Relaxed structures from a DFT study of SiH3(NEt2) adsorbed on bare Ru(0001)

They can include metastable forms and reference structures, such as a clean host or a free molecule. Learned potentials proposed many of the starting structures, and made any amorphous part.

A slab (C4H13NRu64Si), relaxed in r2SCAN+rVV10 with the first 32 atoms held:
83
Lattice="10.788 0 0 -5.394 9.3427 0 0 0 27" pbc="T T F"
Ru 0 1.557 5
Ru 2.697 1.557 5
Ru 5.394 1.557 5
Ru 8.091 1.557 5
Ru -1.349 3.893 5
Ru 1.349 3.893 5
Ru 4.045 3.893 5
Ru 6.743 3.893 5
Ru -2.697 6.229 5
Ru 0 6.229 5
Ru 2.697 6.229 5
Ru 5.394 6.229 5
Ru -4.045 8.564 5
Ru -1.349 8.564 5
Ru 1.349 8.564 5
Ru 4.045 8.564 5
Ru 1.349 0.779 7.126
Ru 4.045 0.779 7.126
Ru 6.743 0.779 7.126
Ru 9.44 0.779 7.126
Ru 0 3.114 7.126
Ru 2.697 3.114 7.126
Ru 5.394 3.114 7.126
Ru 8.091 3.114 7.126
Ru -1.349 5.45 7.126
Ru 1.349 5.45 7.126
Ru 4.045 5.45 7.126
Ru 6.743 5.45 7.126
Ru -2.697 7.786 7.126
Ru 0 7.786 7.126
Ru 2.697 7.786 7.126
Ru 5.394 7.786 7.126
Ru 1.356 3.884 9.242
Ru 4.053 3.886 9.248
Ru 6.752 3.882 9.248
Ru -2.693 6.218 9.24
Ru 0.005 6.226 9.238
Ru 2.711 6.225 9.241
Ru 5.404 6.219 9.232
Ru -4.045 8.561 9.24
Ru -1.334 8.565 9.238
Ru 1.353 8.559 9.249
Ru 4.047 8.561 9.228
Ru 0.014 1.547 9.251
Ru 2.702 1.545 9.251
Ru 5.404 1.554 9.258
Ru 8.097 1.556 9.252
Ru -1.335 3.888 9.256
Ru 4.09 0.794 11.288
Ru 6.752 0.774 11.296
Ru 9.425 0.791 11.288
Ru -0.005 3.131 11.282
Ru 2.711 3.132 11.293
Ru 5.409 3.12 11.289
Ru 8.097 3.119 11.292
Ru -1.332 5.426 11.289
Ru 4.046 5.428 11.306
Ru 6.751 5.41 11.291
Ru 1.341 5.451 11.288
Ru 0.032 7.781 11.288
Ru 2.684 7.783 11.308
Ru 1.356 0.817 11.373
Ru -2.63 7.763 11.372
Ru 5.365 7.763 11.374
H 4.068 7.045 12.409
H -2.338 7.819 13.037
Si -4.071 8.175 13.221
N 1.381 0.616 13.603
H 2.502 3.119 13.562
H 3.467 0.728 13.7
H 10.082 0.712 13.693
H 0.099 2.224 14.069
C 0.147 1.142 14.24
C 2.61 1.072 14.297
C 2.703 2.568 14.498
H -4.125 7.487 14.549
H 3.71 2.839 14.818
H 1.989 2.945 15.233
H 2.689 0.559 15.266
C -0.006 0.818 15.719
H 5.417 9.086 15.897
H 9.816 1.192 16.061
H 0.766 1.289 16.329

A slab (C4H13NRu64Si), relaxed in r2SCAN+rVV10 with the first 32 atoms held:
83
Lattice="10.788 0 0 -5.394 9.3427 0 0 0 27" pbc="T T F"
Ru 0 1.557 5
Ru 2.697 1.557 5
Ru 5.394 1.557 5
Ru 8.091 1.557 5
Ru -1.349 3.893 5
Ru 1.349 3.893 5
Ru 4.045 3.893 5
Ru 6.743 3.893 5
Ru -2.697 6.229 5
Ru 0 6.229 5
Ru 2.697 6.229 5
Ru 5.394 6.229 5
Ru -4.045 8.564 5
Ru -1.349 8.564 5
Ru 1.349 8.564 5
Ru 4.045 8.564 5
Ru 1.349 0.779 7.126
Ru 4.045 0.779 7.126
Ru 6.743 0.779 7.126
Ru 9.44 0.779 7.126
Ru 0 3.114 7.126
Ru 2.697 3.114 7.126
Ru 5.394 3.114 7.126
Ru 8.091 3.114 7.126
Ru -1.349 5.45 7.126
Ru 1.349 5.45 7.126
Ru 4.045 5.45 7.126
Ru 6.743 5.45 7.126
Ru -2.697 7.786 7.126
Ru 0 7.786 7.126
Ru 2.697 7.786 7.126
Ru 5.394 7.786 7.126
Ru 0.008 1.546 9.222
Ru 2.701 1.558 9.25
Ru 5.402 1.556 9.239
Ru 8.104 1.556 9.248
Ru -1.349 3.891 9.243
Ru 1.365 3.891 9.241
Ru 0.008 6.218 9.238
Ru 5.402 6.215 9.249
Ru -4.044 8.558 9.237
Ru -1.344 8.564 9.243
Ru 1.359 8.564 9.244
Ru 4.057 8.559 9.235
Ru 4.059 3.889 9.256
Ru 6.745 3.891 9.256
Ru -2.686 6.22 9.251
Ru 2.7 6.221 9.25
Ru 4.072 0.78 11.309
Ru 6.728 0.783 11.311
Ru 2.732 3.136 11.295
Ru 5.398 3.105 11.292
Ru 8.067 3.134 11.295
Ru -1.361 5.473 11.289
Ru 1.366 5.473 11.291
Ru 4.046 5.452 11.292
Ru 6.75 5.452 11.293
Ru -2.691 7.767 11.305
Ru 0.003 7.776 11.287
Ru 2.698 7.77 11.306
Ru 5.396 7.755 11.29
Ru 1.401 0.745 11.374
Ru 9.392 0.738 11.369
Ru 0.005 3.206 11.381
H 2.676 0.02 12.42
H 8.106 0.018 12.426
H 0.003 3.468 13.029
Si 0.015 1.604 13.059
H 5.282 8.765 14.624
N -0.04 1.507 14.746
H 8.476 3.088 14.772
H 2.219 0.005 15.233
H 0.088 3.536 15.244
C 0.077 0.192 15.381
C -0.382 2.625 15.625
C 8.902 2.829 15.745
C -3.947 9.312 16.004
H 10.071 0.091 16.13
H 8.409 1.92 16.095
H 8.674 3.636 16.443
H -3.904 8.337 16.493
H 0.062 2.433 16.607
H 1.674 0.733 16.75

A slab (C4H13NRu64Si), relaxed in r2SCAN+rVV10 with the first 32 atoms held:
83
Lattice="10.788 0 0 -5.394 9.3427 0 0 0 27" pbc="T T F"
Ru 0 1.557 5
Ru 2.697 1.557 5
Ru 5.394 1.557 5
Ru 8.091 1.557 5
Ru -1.349 3.893 5
Ru 1.349 3.893 5
Ru 4.045 3.893 5
Ru 6.743 3.893 5
Ru -2.697 6.229 5
Ru 0 6.229 5
Ru 2.697 6.229 5
Ru 5.394 6.229 5
Ru -4.045 8.564 5
Ru -1.349 8.564 5
Ru 1.349 8.564 5
Ru 4.045 8.564 5
Ru 1.349 0.779 7.126
Ru 4.045 0.779 7.126
Ru 6.743 0.779 7.126
Ru 9.44 0.779 7.126
Ru 0 3.114 7.126
Ru 2.697 3.114 7.126
Ru 5.394 3.114 7.126
Ru 8.091 3.114 7.126
Ru -1.349 5.45 7.126
Ru 1.349 5.45 7.126
Ru 4.045 5.45 7.126
Ru 6.743 5.45 7.126
Ru -2.697 7.786 7.126
Ru 0 7.786 7.126
Ru 2.697 7.786 7.126
Ru 5.394 7.786 7.126
Ru 2.701 1.544 9.249
Ru -1.346 3.889 9.246
Ru 1.352 3.883 9.243
Ru 4.055 3.892 9.25
Ru 6.747 3.875 9.229
Ru -2.685 6.226 9.238
Ru 2.711 6.222 9.249
Ru 5.396 6.221 9.233
Ru -4.031 8.563 9.226
Ru -1.335 8.561 9.22
Ru 1.363 8.558 9.246
Ru 4.039 8.566 9.224
Ru 0.008 1.545 9.251
Ru 5.399 1.553 9.254
Ru 8.102 1.556 9.26
Ru -0.002 6.223 9.253
Ru 1.367 0.798 11.304
Ru 4.037 0.785 11.294
Ru 6.747 0.777 11.293
Ru 9.432 0.797 11.293
Ru -0.004 3.108 11.295
Ru 2.695 3.104 11.289
Ru 5.38 3.083 11.292
Ru 8.105 3.098 11.29
Ru -1.308 5.414 11.316
Ru 1.356 5.442 11.291
Ru 4.003 5.413 11.293
Ru 0.025 7.782 11.304
Ru 2.668 7.781 11.288
Ru 6.721 5.387 11.377
Ru -2.679 7.807 11.368
Ru 5.34 7.798 11.368
H -1.343 7.091 12.387
H 6.554 5.239 13.047
H 4.932 7.685 12.977
Si 6.7 7.027 13.102
H -2.064 5.289 14.379
H -4.827 9.171 14.505
N -4.055 7.234 14.786
H 7.311 4.499 15.09
C -2.668 5.204 15.287
H 4.066 7.782 15.304
C -4.672 8.457 15.321
C -3.191 6.55 15.747
H -2.345 7.209 15.987
C 4.791 8.182 16.015
H -3.958 8.926 16.008
H -2.03 4.782 16.065
H 4.383 9.104 16.436
H 7.029 6.419 16.676
H 4.908 7.46 16.825

A slab (C4H13NRu64Si), relaxed in r2SCAN+rVV10 with the first 32 atoms held:
83
Lattice="10.788 0 0 -5.394 9.3427 0 0 0 27" pbc="T T F"
Ru 0 1.557 5
Ru 2.697 1.557 5
Ru 5.394 1.557 5
Ru 8.091 1.557 5
Ru -1.349 3.893 5
Ru 1.349 3.893 5
Ru 4.045 3.893 5
Ru 6.743 3.893 5
Ru -2.697 6.229 5
Ru 0 6.229 5
Ru 2.697 6.229 5
Ru 5.394 6.229 5
Ru -4.045 8.564 5
Ru -1.349 8.564 5
Ru 1.349 8.564 5
Ru 4.045 8.564 5
Ru 1.349 0.779 7.126
Ru 4.045 0.779 7.126
Ru 6.743 0.779 7.126
Ru 9.44 0.779 7.126
Ru 0 3.114 7.126
Ru 2.697 3.114 7.126
Ru 5.394 3.114 7.126
Ru 8.091 3.114 7.126
Ru -1.349 5.45 7.126
Ru 1.349 5.45 7.126
Ru 4.045 5.45 7.126
Ru 6.743 5.45 7.126
Ru -2.697 7.786 7.126
Ru 0 7.786 7.126
Ru 2.697 7.786 7.126
Ru 5.394 7.786 7.126
Ru 2.706 1.539 9.244
Ru 8.102 1.549 9.244
Ru 0.009 1.554 9.249
Ru 5.404 1.555 9.247
Ru -1.332 3.885 9.242
Ru 1.365 3.888 9.24
Ru 4.055 3.882 9.244
Ru 6.745 3.886 9.242
Ru -0.001 6.224 9.22
Ru 2.696 6.223 9.235
Ru 5.409 6.227 9.23
Ru -1.339 8.565 9.249
Ru -2.692 6.219 9.252
Ru -4.041 8.562 9.259
Ru 1.362 8.552 9.254
Ru 4.053 8.551 9.253
Ru 1.344 0.76 11.289
Ru 4.069 0.755 11.285
Ru 6.745 0.771 11.292
Ru 9.447 0.778 11.297
Ru -0.013 3.105 11.294
Ru 2.689 3.074 11.31
Ru 5.425 3.095 11.284
Ru 8.1 3.113 11.29
Ru -1.363 5.434 11.31
Ru 6.775 5.447 11.286
Ru -2.699 7.789 11.293
Ru -0.01 7.813 11.311
Ru 2.711 7.835 11.317
Ru 5.418 7.802 11.294
Ru 1.337 5.44 11.364
Ru 4.107 5.452 11.385
H 0.043 6.185 12.379
H 4.492 5.51 13.02
H 2.346 2.753 13.252
Si 2.713 5.699 13.299
H 4.042 3.21 13.678
C 3.035 3.144 14.106
H 2.64 6.96 14.105
H -0.192 4.649 14.332
N 2.622 4.451 14.521
H 3.416 1.128 14.683
H 0.264 3.006 14.769
C 3.027 2.038 15.144
C 0.22 4.035 15.135
H 2.029 1.822 15.525
C 1.594 4.546 15.56
H 1.523 5.599 15.845
H 3.675 2.304 15.982
H -0.474 4.061 15.978
H 1.94 4.006 16.447

A slab (C4H13NRu64Si), relaxed in r2SCAN+rVV10 with the first 32 atoms held:
83
Lattice="10.788 0 0 -5.394 9.3427 0 0 0 27" pbc="T T F"
Ru 0 1.557 5
Ru 2.697 1.557 5
Ru 5.394 1.557 5
Ru 8.091 1.557 5
Ru -1.349 3.893 5
Ru 1.349 3.893 5
Ru 4.045 3.893 5
Ru 6.743 3.893 5
Ru -2.697 6.229 5
Ru 0 6.229 5
Ru 2.697 6.229 5
Ru 5.394 6.229 5
Ru -4.045 8.564 5
Ru -1.349 8.564 5
Ru 1.349 8.564 5
Ru 4.045 8.564 5
Ru 1.349 0.779 7.126
Ru 4.045 0.779 7.126
Ru 6.743 0.779 7.126
Ru 9.44 0.779 7.126
Ru 0 3.114 7.126
Ru 2.697 3.114 7.126
Ru 5.394 3.114 7.126
Ru 8.091 3.114 7.126
Ru -1.349 5.45 7.126
Ru 1.349 5.45 7.126
Ru 4.045 5.45 7.126
Ru 6.743 5.45 7.126
Ru -2.697 7.786 7.126
Ru 0 7.786 7.126
Ru 2.697 7.786 7.126
Ru 5.394 7.786 7.126
Ru 2.706 1.539 9.244
Ru 8.102 1.548 9.244
Ru 0.009 1.554 9.249
Ru 5.404 1.555 9.247
Ru -1.332 3.885 9.242
Ru 1.365 3.888 9.24
Ru 4.055 3.882 9.243
Ru 6.746 3.886 9.242
Ru -0.001 6.223 9.22
Ru 2.696 6.223 9.235
Ru 5.409 6.227 9.229
Ru -1.338 8.565 9.249
Ru -2.692 6.219 9.252
Ru -4.041 8.562 9.259
Ru 1.361 8.552 9.254
Ru 4.053 8.55 9.253
Ru 1.344 0.76 11.29
Ru 4.07 0.755 11.285
Ru 6.745 0.771 11.292
Ru 9.447 0.778 11.297
Ru -0.013 3.104 11.294
Ru 2.689 3.074 11.31
Ru 5.426 3.095 11.284
Ru 8.1 3.113 11.29
Ru -1.363 5.434 11.31
Ru 6.776 5.447 11.286
Ru -2.699 7.788 11.292
Ru -0.01 7.813 11.311
Ru 2.711 7.835 11.316
Ru 5.419 7.802 11.294
Ru 1.338 5.439 11.365
Ru 4.107 5.452 11.385
H 0.043 6.181 12.379
H 4.497 5.512 13.018
H 2.348 2.754 13.249
Si 2.716 5.697 13.299
H 4.046 3.208 13.674
C 3.04 3.142 14.103
H 2.642 6.957 14.106
H -0.182 4.655 14.347
N 2.629 4.449 14.522
H 3.419 1.125 14.675
H 0.267 3.01 14.784
C 3.031 2.034 15.139
C 0.231 4.04 15.149
H 2.034 1.818 15.52
C 1.609 4.545 15.567
H 1.543 5.597 15.854
H 3.68 2.298 15.976
H -0.459 4.071 15.996
H 1.959 4.003 16.45

A slab (C4H13NRu64Si), relaxed in r2SCAN+rVV10 with the first 32 atoms held:
83
Lattice="10.788 0 0 -5.394 9.3427 0 0 0 27" pbc="T T F"
Ru 0 1.557 5
Ru 2.697 1.557 5
Ru 5.394 1.557 5
Ru 8.091 1.557 5
Ru -1.349 3.893 5
Ru 1.349 3.893 5
Ru 4.045 3.893 5
Ru 6.743 3.893 5
Ru -2.697 6.229 5
Ru 0 6.229 5
Ru 2.697 6.229 5
Ru 5.394 6.229 5
Ru -4.045 8.564 5
Ru -1.349 8.564 5
Ru 1.349 8.564 5
Ru 4.045 8.564 5
Ru 1.349 0.779 7.126
Ru 4.045 0.779 7.126
Ru 6.743 0.779 7.126
Ru 9.44 0.779 7.126
Ru 0 3.114 7.126
Ru 2.697 3.114 7.126
Ru 5.394 3.114 7.126
Ru 8.091 3.114 7.126
Ru -1.349 5.45 7.126
Ru 1.349 5.45 7.126
Ru 4.045 5.45 7.126
Ru 6.743 5.45 7.126
Ru -2.697 7.786 7.126
Ru 0 7.786 7.126
Ru 2.697 7.786 7.126
Ru 5.394 7.786 7.126
Ru 0.008 1.545 9.25
Ru 2.709 1.547 9.25
Ru 5.403 1.546 9.239
Ru -1.334 3.888 9.228
Ru 1.351 3.884 9.236
Ru 4.051 3.891 9.242
Ru 6.754 3.889 9.237
Ru -2.687 6.226 9.245
Ru 0.005 6.215 9.227
Ru 2.699 6.23 9.245
Ru 5.403 6.228 9.241
Ru -1.346 8.563 9.246
Ru 1.369 8.565 9.24
Ru 8.095 1.554 9.256
Ru -4.042 8.563 9.255
Ru 4.058 8.56 9.254
Ru 1.36 0.781 11.292
Ru 4.031 0.795 11.291
Ru 6.763 0.805 11.293
Ru 9.439 0.779 11.293
Ru -0.011 3.092 11.291
Ru 2.704 3.097 11.302
Ru 5.408 3.11 11.285
Ru 8.097 3.114 11.29
Ru 6.716 5.433 11.312
Ru 4.077 5.457 11.304
Ru -2.722 7.816 11.314
Ru 2.733 7.806 11.294
Ru 5.384 7.786 11.292
Ru -1.389 5.404 11.385
Ru 1.406 5.414 11.367
Ru 0.015 7.88 11.376
H 2.683 4.694 12.414
H -2.695 6.136 12.396
H -0.042 8.118 13.029
Si 0.045 6.268 13.061
H -0.344 4.127 14.657
N 0.006 6.184 14.748
H -2.026 8.057 14.908
H 2.074 4.395 15.135
H 0.441 8.179 15.21
C -0.013 4.868 15.393
C -0.12 7.341 15.634
C 1.346 4.468 15.946
C -1.572 7.746 15.853
H -0.772 4.878 16.184
H -2.157 6.915 16.25
H 1.285 3.498 16.444
H 0.36 7.097 16.587
H -1.64 8.58 16.555
H 1.714 5.198 16.669

A slab (C4H13NRu64Si), relaxed in r2SCAN+rVV10 with the first 32 atoms held:
83
Lattice="10.788 0 0 -5.394 9.3427 0 0 0 27" pbc="T T F"
Ru 0 1.557 5
Ru 2.697 1.557 5
Ru 5.394 1.557 5
Ru 8.091 1.557 5
Ru -1.349 3.893 5
Ru 1.349 3.893 5
Ru 4.045 3.893 5
Ru 6.743 3.893 5
Ru -2.697 6.229 5
Ru 0 6.229 5
Ru 2.697 6.229 5
Ru 5.394 6.229 5
Ru -4.045 8.564 5
Ru -1.349 8.564 5
Ru 1.349 8.564 5
Ru 4.045 8.564 5
Ru 1.349 0.779 7.126
Ru 4.045 0.779 7.126
Ru 6.743 0.779 7.126
Ru 9.44 0.779 7.126
Ru 0 3.114 7.126
Ru 2.697 3.114 7.126
Ru 5.394 3.114 7.126
Ru 8.091 3.114 7.126
Ru -1.349 5.45 7.126
Ru 1.349 5.45 7.126
Ru 4.045 5.45 7.126
Ru 6.743 5.45 7.126
Ru -2.697 7.786 7.126
Ru 0 7.786 7.126
Ru 2.697 7.786 7.126
Ru 5.394 7.786 7.126
Ru 5.406 1.548 9.242
Ru 0.005 1.552 9.249
Ru 8.096 1.553 9.246
Ru 1.358 3.882 9.223
Ru 4.052 3.897 9.241
Ru 6.753 3.893 9.243
Ru 0.014 6.219 9.234
Ru 2.702 6.232 9.241
Ru 5.402 6.225 9.249
Ru -1.345 8.566 9.228
Ru 1.361 8.562 9.244
Ru 4.065 8.566 9.243
Ru 2.711 1.552 9.252
Ru -1.337 3.894 9.25
Ru -2.68 6.226 9.256
Ru -4.039 8.554 9.261
Ru 1.352 0.763 11.293
Ru 4.035 0.801 11.287
Ru 6.75 0.81 11.285
Ru 9.454 0.805 11.286
Ru -0.017 3.085 11.312
Ru 2.724 3.106 11.309
Ru 5.393 3.116 11.289
Ru 8.1 3.115 11.291
Ru -1.388 5.424 11.316
Ru 4.065 5.432 11.293
Ru 6.743 5.45 11.297
Ru -2.715 7.79 11.291
Ru 2.74 7.791 11.311
Ru 5.414 7.782 11.29
Ru 1.365 5.438 11.365
Ru -0.028 7.831 11.389
H 1.375 3.933 12.376
H -0.277 8.138 13.022
Si 0.453 6.504 13.302
H 3.192 7.652 13.251
H 1.95 8.895 13.676
H -0.601 5.814 14.111
C 2.51 8.056 14.105
H 2.814 4.509 14.345
N 1.583 7.048 14.522
H 9.461 0.05 14.679
H 4.01 5.724 14.78
C 3.139 5.175 15.146
C 3.472 8.603 15.142
H 4.156 7.847 15.526
C 2.011 6.115 15.566
H 1.133 5.53 15.852
H 3.46 4.564 15.993
H 2.917 9.035 15.978
H 2.305 6.688 16.45

A slab (C4H13NRu64Si), relaxed in rev-vdW-DF2 with the first 32 atoms held:
83
Lattice="10.8452 0 0 -5.4226 9.3922 0 0 0 27.1431" pbc="T T F"
Ru 0 1.565 5.026
Ru 2.711 1.565 5.026
Ru 5.423 1.565 5.026
Ru 8.134 1.565 5.026
Ru -1.356 3.914 5.026
Ru 1.356 3.914 5.026
Ru 4.066 3.914 5.026
Ru 6.779 3.914 5.026
Ru -2.711 6.262 5.026
Ru 0 6.262 5.026
Ru 2.711 6.262 5.026
Ru 5.423 6.262 5.026
Ru -4.066 8.609 5.026
Ru -1.356 8.609 5.026
Ru 1.356 8.609 5.026
Ru 4.066 8.609 5.026
Ru 1.356 0.783 7.164
Ru 4.066 0.783 7.164
Ru 6.779 0.783 7.164
Ru 9.49 0.783 7.164
Ru 0 3.131 7.164
Ru 2.711 3.131 7.164
Ru 5.423 3.131 7.164
Ru 8.134 3.131 7.164
Ru -1.356 5.479 7.164
Ru 1.356 5.479 7.164
Ru 4.066 5.479 7.164
Ru 6.779 5.479 7.164
Ru -2.711 7.827 7.164
Ru 0 7.827 7.164
Ru 2.711 7.827 7.164
Ru 5.423 7.827 7.164
Ru 0.016 1.571 9.295
Ru 2.719 1.566 9.286
Ru 5.433 1.566 9.285
Ru 8.139 1.56 9.29
Ru -1.343 3.909 9.302
Ru 1.356 3.922 9.272
Ru 4.078 3.91 9.277
Ru 6.784 3.913 9.3
Ru -2.713 6.257 9.288
Ru 0.006 6.25 9.292
Ru 2.717 6.257 9.294
Ru 5.43 6.265 9.295
Ru -4.062 8.605 9.299
Ru -1.351 8.596 9.28
Ru 1.358 8.607 9.285
Ru 4.071 8.602 9.298
Ru 8.081 3.145 11.335
Ru 6.771 5.473 11.345
Ru -2.704 7.791 11.344
Ru 5.406 7.801 11.343
Ru 1.349 0.762 11.404
Ru 4.1 0.754 11.422
Ru 6.784 0.78 11.359
Ru 9.495 0.789 11.371
Ru -0.061 3.071 11.445
Ru 5.442 3.144 11.351
Ru 2.718 3.156 11.412
Ru -1.374 5.503 11.368
Ru 1.356 5.511 11.389
Ru 4.087 5.493 11.365
Ru 0.013 7.81 11.368
Ru 2.704 7.815 11.351
H -0.028 4.7 12.418
H 5.38 0.005 12.477
H 2.71 4.655 12.462
H 9.493 1.091 13.25
Si 3.041 1.747 13.272
C -0.744 2.09 13.256
N 1.45 0.897 13.627
H -3.276 8.308 13.711
H -1.465 2.763 13.757
C 0.422 1.812 14.202
H 5.904 8.524 14.262
C -3.93 8.97 14.313
H 0.89 2.775 14.473
H 3.582 2.141 14.623
H 0.05 1.368 15.143
C -3.41 9.007 15.746
H -2.369 9.357 15.782
H -3.442 7.991 16.165
H 1.409 0.265 16.396

A slab (C4H13NRu64Si), relaxed in vdW-DF2 with the first 32 atoms held:
83
Lattice="11.1785 0 0 -5.5893 9.6809 0 0 0 27.9774" pbc="T T F"
Ru 0 1.613 5.181
Ru 2.795 1.613 5.181
Ru 5.589 1.613 5.181
Ru 8.384 1.613 5.181
Ru -1.398 4.034 5.181
Ru 1.398 4.034 5.181
Ru 4.191 4.034 5.181
Ru 6.987 4.034 5.181
Ru -2.795 6.455 5.181
Ru 0 6.455 5.181
Ru 2.795 6.455 5.181
Ru 5.589 6.455 5.181
Ru -4.191 8.874 5.181
Ru -1.398 8.874 5.181
Ru 1.398 8.874 5.181
Ru 4.191 8.874 5.181
Ru 1.398 0.807 7.384
Ru 4.191 0.807 7.384
Ru 6.987 0.807 7.384
Ru 9.782 0.807 7.384
Ru 0 3.227 7.384
Ru 2.795 3.227 7.384
Ru 5.589 3.227 7.384
Ru 8.384 3.227 7.384
Ru -1.398 5.647 7.384
Ru 1.398 5.647 7.384
Ru 4.191 5.647 7.384
Ru 6.987 5.647 7.384
Ru -2.795 8.068 7.384
Ru 0 8.068 7.384
Ru 2.795 8.068 7.384
Ru 5.589 8.068 7.384
Ru 0.019 1.624 9.588
Ru 2.804 1.613 9.574
Ru 5.599 1.611 9.567
Ru 8.392 1.608 9.574
Ru -1.384 4.03 9.587
Ru 1.397 4.042 9.558
Ru 4.201 4.03 9.559
Ru 6.993 4.033 9.578
Ru -2.796 6.449 9.568
Ru 0.007 6.441 9.577
Ru 2.801 6.448 9.576
Ru 5.597 6.459 9.577
Ru -4.184 8.871 9.588
Ru -1.391 8.862 9.562
Ru 1.399 8.871 9.57
Ru 4.195 8.871 9.59
Ru 7 0.807 11.704
Ru 9.787 0.801 11.706
Ru 5.617 3.243 11.688
Ru 8.32 3.241 11.672
Ru 6.981 5.639 11.686
Ru -1.42 5.679 11.715
Ru 1.401 5.688 11.741
Ru 4.217 5.664 11.711
Ru -2.784 8.021 11.683
Ru 0.013 8.044 11.715
Ru 5.571 8.039 11.687
Ru 2.783 8.051 11.696
Ru 1.389 0.788 11.759
Ru 4.224 0.779 11.792
Ru -0.069 3.148 11.817
Ru 2.812 3.243 11.774
H -0.031 4.85 12.734
H 2.793 4.807 12.788
H -0.037 9.678 12.806
H 9.927 1.277 13.745
Si 3.172 1.814 13.673
C -0.657 2.234 13.764
N 1.564 1.009 14.091
H -1.331 2.948 14.246
H -3.423 8.669 14.238
C 0.552 1.977 14.673
C -4.007 9.375 14.834
H 1.043 2.932 14.886
H -5.033 8.991 14.859
H 3.765 2.224 14.987
H 0.213 1.577 15.634
H 3.228 0.04 16.233
C -3.414 9.436 16.255
H -3.487 8.446 16.711
H 1.644 0.461 16.896
